Relaxed structures: CdAl4Sb4S

In CdAl4Sb4S, one Sb atom in 12 (site 2 of 4) was replaced by P or Bi. All runs used one cell of 30 atoms, in which the atoms and the lattice relaxed.

CdAl4Sb4S (Cm), relaxed in HSE06 (VASP):
{"group": "Cm", "cell": {"a": 7.511, "b": 4.336, "c": 17.748, "beta": 98.12}, "sites": [["Al", "2a", 0.0972, 0.5, 0.7916], ["Al", "2a", 0.196, 0, 0.5882], ["Al", "2a", 0.295, 0.5, 0.3849], ["Al", "2a", 0.3939, 0, 0.1817], ["Cd", "2a", 0.0001, 0, 0.9999], ["S", "2a", 0.3508, 0, 0.0523], ["Sb", "2a", 0.0463, 0.5, 0.6392], ["Sb", "2a", 0.1453, 0, 0.436], ["Sb", "2a", 0.2442, 0.5, 0.2327], ["Sb", "2a", 0.4474, 0.5, 0.8421]]}

CdAl4Sb4S (Cm), relaxed in PBEsol (VASP):
{"group": "Cm", "cell": {"a": 7.498, "b": 4.33, "c": 17.682, "beta": 98.14}, "sites": [["Al", "2a", 0.1069, 0.5, 0.8195], ["Al", "2a", 0.2046, 0, 0.6156], ["Al", "2a", 0.3041, 0.5, 0.4114], ["Al", "2a", 0.4024, 0, 0.2073], ["Cd", "2a", 0.4997, 0.5, 0.9994], ["S", "2a", 0.1498, 0.5, 0.9496], ["Sb", "2a", 0.0521, 0, 0.1565], ["Sb", "2a", 0.2565, 0, 0.7682], ["Sb", "2a", 0.354, 0.5, 0.5641], ["Sb", "2a", 0.4537, 0, 0.3599]]}

CdAl4Sb4S (Cm), relaxed in r2SCAN (VASP):
{"group": "Cm", "cell": {"a": 7.523, "b": 4.344, "c": 17.76, "beta": 98.13}, "sites": [["Al", "2a", 0.0973, 0.5, 0.792], ["Al", "2a", 0.1959, 0, 0.5883], ["Al", "2a", 0.2952, 0.5, 0.3847], ["Al", "2a", 0.3935, 0, 0.1813], ["Cd", "2a", 0.0001, 0, 0.9999], ["S", "2a", 0.3508, 0, 0.052], ["Sb", "2a", 0.0463, 0.5, 0.6395], ["Sb", "2a", 0.1457, 0, 0.4359], ["Sb", "2a", 0.2439, 0.5, 0.2324], ["Sb", "2a", 0.4475, 0.5, 0.8425]]}

P substituting for Sb (site 2 of 4) in CdAl4Sb4S (Cm), 1 in 12, relaxed in HSE06 (VASP):
30
Lattice="6.4477 -3.7226 -0.0002 -6.4473 -3.722 0.0001 2.1495 -1.241 -17.441" pbc="T T T"
Cd -0.029 -4.985 -17.396
Cd 4.303 -4.927 -17.396
Cd 2.173 -1.255 -17.396
Sb -0.035 -4.985 -14.626
Sb 4.3 -4.922 -14.626
Sb 2.185 -1.261 -14.625
Al 2.151 -6.204 -13.79
Al 0.001 -2.482 -13.79
Al 4.299 -2.482 -13.573
Sb 2.15 -6.203 -11.139
Sb 0 -2.482 -11.139
P 4.299 -2.482 -11.14
Al -2.15 -3.909 -10.346
Al 2.311 -3.628 -10.347
Al 6.287 -3.63 -10.347
Sb -2.15 -3.748 -7.672
Sb 2.171 -3.708 -7.672
Sb 6.428 -3.711 -7.672
Al 0.011 -4.957 -6.757
Al 4.299 -4.975 -6.757
Al 2.139 -1.235 -6.747
Sb 0.009 -4.958 -4.087
Sb 4.299 -4.973 -4.087
Sb 2.141 -1.236 -4.073
Al 2.149 -6.199 -3.16
Al -0.004 -2.484 -3.16
Al 4.303 -2.484 -3.185
S 2.149 -6.182 -0.888
S -0.019 -2.492 -0.888
S 4.317 -2.492 -0.909

P substituting for Sb (site 2 of 4) in CdAl4Sb4S (Cm), 1 in 12, relaxed in PBEsol (VASP):
30
Lattice="6.4368 -3.7163 -0.0004 -6.4375 -3.7174 0.0002 2.1465 -1.2393 -17.3754" pbc="T T T"
Cd -0.032 -4.98 -17.341
Cd 4.296 -4.916 -17.341
Cd 2.17 -1.253 -17.34
Sb -0.037 -4.98 -14.593
Sb 4.293 -4.912 -14.594
Sb 2.183 -1.261 -14.592
Al 2.147 -6.195 -13.759
Al 0.001 -2.48 -13.759
Al 4.292 -2.478 -13.535
Sb 2.149 -6.195 -11.108
Sb 0.002 -2.481 -11.107
P 4.294 -2.479 -11.11
Al -2.145 -3.909 -10.317
Al 2.312 -3.622 -10.317
Al 6.277 -3.624 -10.319
Sb -2.152 -3.741 -7.646
Sb 2.164 -3.7 -7.646
Sb 6.414 -3.703 -7.647
Al 4.288 -4.967 -6.727
Al 0.008 -4.948 -6.727
Al 2.132 -1.231 -6.713
Sb 0.012 -4.952 -4.059
Sb 4.294 -4.968 -4.059
Sb 2.139 -1.235 -4.041
Al 4.299 -2.482 -3.157
Al 2.148 -6.19 -3.126
Al -0.003 -2.482 -3.125
S 4.311 -2.489 -0.876
S 2.144 -6.169 -0.849
S -0.023 -2.489 -0.849

P substituting for Sb (site 2 of 4) in CdAl4Sb4S (Cm), 1 in 12, relaxed in r2SCAN (VASP):
30
Lattice="6.457 -3.728 -0.0003 -6.4575 -3.7288 0.0001 2.1529 -1.243 -17.4525" pbc="T T T"
Cd -0.032 -4.993 -17.406
Cd 4.308 -4.933 -17.406
Cd 2.179 -1.258 -17.405
Sb -0.036 -4.994 -14.642
Sb 4.306 -4.929 -14.642
Sb 2.189 -1.264 -14.641
Al 2.153 -6.214 -13.807
Al 0.001 -2.487 -13.807
Al 4.306 -2.486 -13.584
Sb 2.154 -6.214 -11.151
Sb 0.001 -2.487 -11.151
P 4.307 -2.487 -11.152
Al -2.152 -3.919 -10.356
Al 2.318 -3.633 -10.356
Al 6.296 -3.635 -10.357
Sb -2.156 -3.753 -7.677
Sb 2.172 -3.713 -7.678
Sb 6.435 -3.715 -7.678
Al 0.008 -4.964 -6.759
Al 4.303 -4.982 -6.759
Al 2.141 -1.236 -6.749
Sb 0.01 -4.968 -4.086
Sb 4.306 -4.981 -4.086
Sb 2.146 -1.239 -4.07
Al 2.154 -6.209 -3.156
Al -0.003 -2.489 -3.156
Al 4.311 -2.489 -3.179
S 2.151 -6.19 -0.885
S -0.022 -2.497 -0.885
S 4.324 -2.496 -0.904

Bi substituting for Sb (site 2 of 4) in CdAl4Sb4S (Cm), 1 in 12, relaxed in HSE06 (VASP):
30
Lattice="6.518 -3.7632 -0.0005 -6.5175 -3.7624 0.0002 2.1736 -1.2549 -17.6009" pbc="T T T"
Sb 0.009 -5.013 -14.836
Sb 4.346 -5.027 -14.836
Sb 2.166 -1.251 -14.836
Al 4.346 -2.509 -13.987
Al 2.174 -6.272 -13.937
Al 0.001 -2.509 -13.936
Sb 2.173 -6.272 -11.254
Sb 0.001 -2.509 -11.254
Bi 4.345 -2.509 -11.255
Al 2.136 -3.784 -10.333
Al 6.554 -3.784 -10.333
Al -2.172 -3.72 -10.333
Sb -2.171 -3.758 -7.658
Sb 2.169 -3.766 -7.658
Sb 6.523 -3.766 -7.658
Al -0.001 -5.018 -6.764
Al 4.346 -5.015 -6.764
Al 2.175 -1.256 -6.766
Sb -0.001 -5.018 -4.089
Sb 4.346 -5.015 -4.089
Sb 2.175 -1.256 -4.092
Al 2.173 -6.273 -3.2
Al 0.001 -2.508 -3.2
Al 4.344 -2.508 -3.194
S 2.173 -6.277 -0.925
S 0.005 -2.506 -0.925
S 4.341 -2.506 -0.921
Cd -2.166 -3.757 -0.01
Cd 2.172 -3.771 -0.01
Cd 6.512 -3.76 -0.01

Bi substituting for Sb (site 2 of 4) in CdAl4Sb4S (Cm), 1 in 12, relaxed in PBEsol (VASP):
30
Lattice="6.5062 -3.7564 -0.0012 -6.5067 -3.7572 0.0006 2.1712 -1.2536 -17.5354" pbc="T T T"
Sb 0.009 -5.005 -14.804
Sb 4.338 -5.019 -14.805
Sb 2.162 -1.248 -14.805
Al 4.339 -2.505 -13.957
Al 2.17 -6.262 -13.905
Al 0.002 -2.505 -13.904
Sb 2.172 -6.264 -11.227
Sb 0.004 -2.506 -11.227
Bi 4.341 -2.506 -11.228
Al 2.136 -3.78 -10.301
Al 6.546 -3.779 -10.301
Al -2.165 -3.717 -10.3
Sb 2.161 -3.758 -7.629
Sb 6.507 -3.757 -7.63
Sb -2.172 -3.749 -7.629
Al -0.005 -5.009 -6.731
Al 4.334 -5.004 -6.731
Al 2.168 -1.252 -6.734
Sb 0.001 -5.012 -4.058
Sb 4.341 -5.008 -4.059
Sb 2.174 -1.255 -4.063
Al 2.171 -6.264 -3.169
Al 0.004 -2.506 -3.169
Al 4.339 -2.505 -3.162
S 2.168 -6.267 -0.89
S 0.005 -2.502 -0.889
S 4.332 -2.501 -0.884
Cd -2.162 -3.751 -0.021
Cd 2.167 -3.766 -0.022
Cd 6.5 -3.753 -0.023

Bi substituting for Sb (site 2 of 4) in CdAl4Sb4S (Cm), 1 in 12, relaxed in r2SCAN (VASP):
30
Lattice="6.5272 -3.7685 -0.0009 -6.5276 -3.7691 0.0004 2.1775 -1.2572 -17.6122" pbc="T T T"
Sb 0.009 -5.021 -14.851
Sb 4.352 -5.035 -14.852
Sb 2.169 -1.252 -14.852
Al 2.177 -6.282 -13.952
Al 0.001 -2.513 -13.951
Al 4.353 -2.513 -14.003
Sb 2.178 -6.283 -11.266
Sb 0.003 -2.514 -11.266
Bi 4.354 -2.514 -11.269
Al 2.143 -3.791 -10.342
Al 6.565 -3.79 -10.342
Al -2.173 -3.729 -10.342
Sb -2.178 -3.763 -7.663
Sb 2.169 -3.77 -7.664
Sb 6.529 -3.77 -7.664
Al -0.004 -5.025 -6.765
Al 4.35 -5.022 -6.766
Al 2.176 -1.256 -6.768
Sb 0 -5.027 -4.086
Sb 4.354 -5.024 -4.087
Sb 2.18 -1.258 -4.09
Al 2.177 -6.284 -3.195
Al 0.003 -2.513 -3.195
Al 4.352 -2.513 -3.191
S 2.175 -6.287 -0.922
S 0.005 -2.509 -0.921
S 4.346 -2.509 -0.918
Cd -2.169 -3.763 -0.008
Cd 2.175 -3.778 -0.009
Cd 6.52 -3.764 -0.009
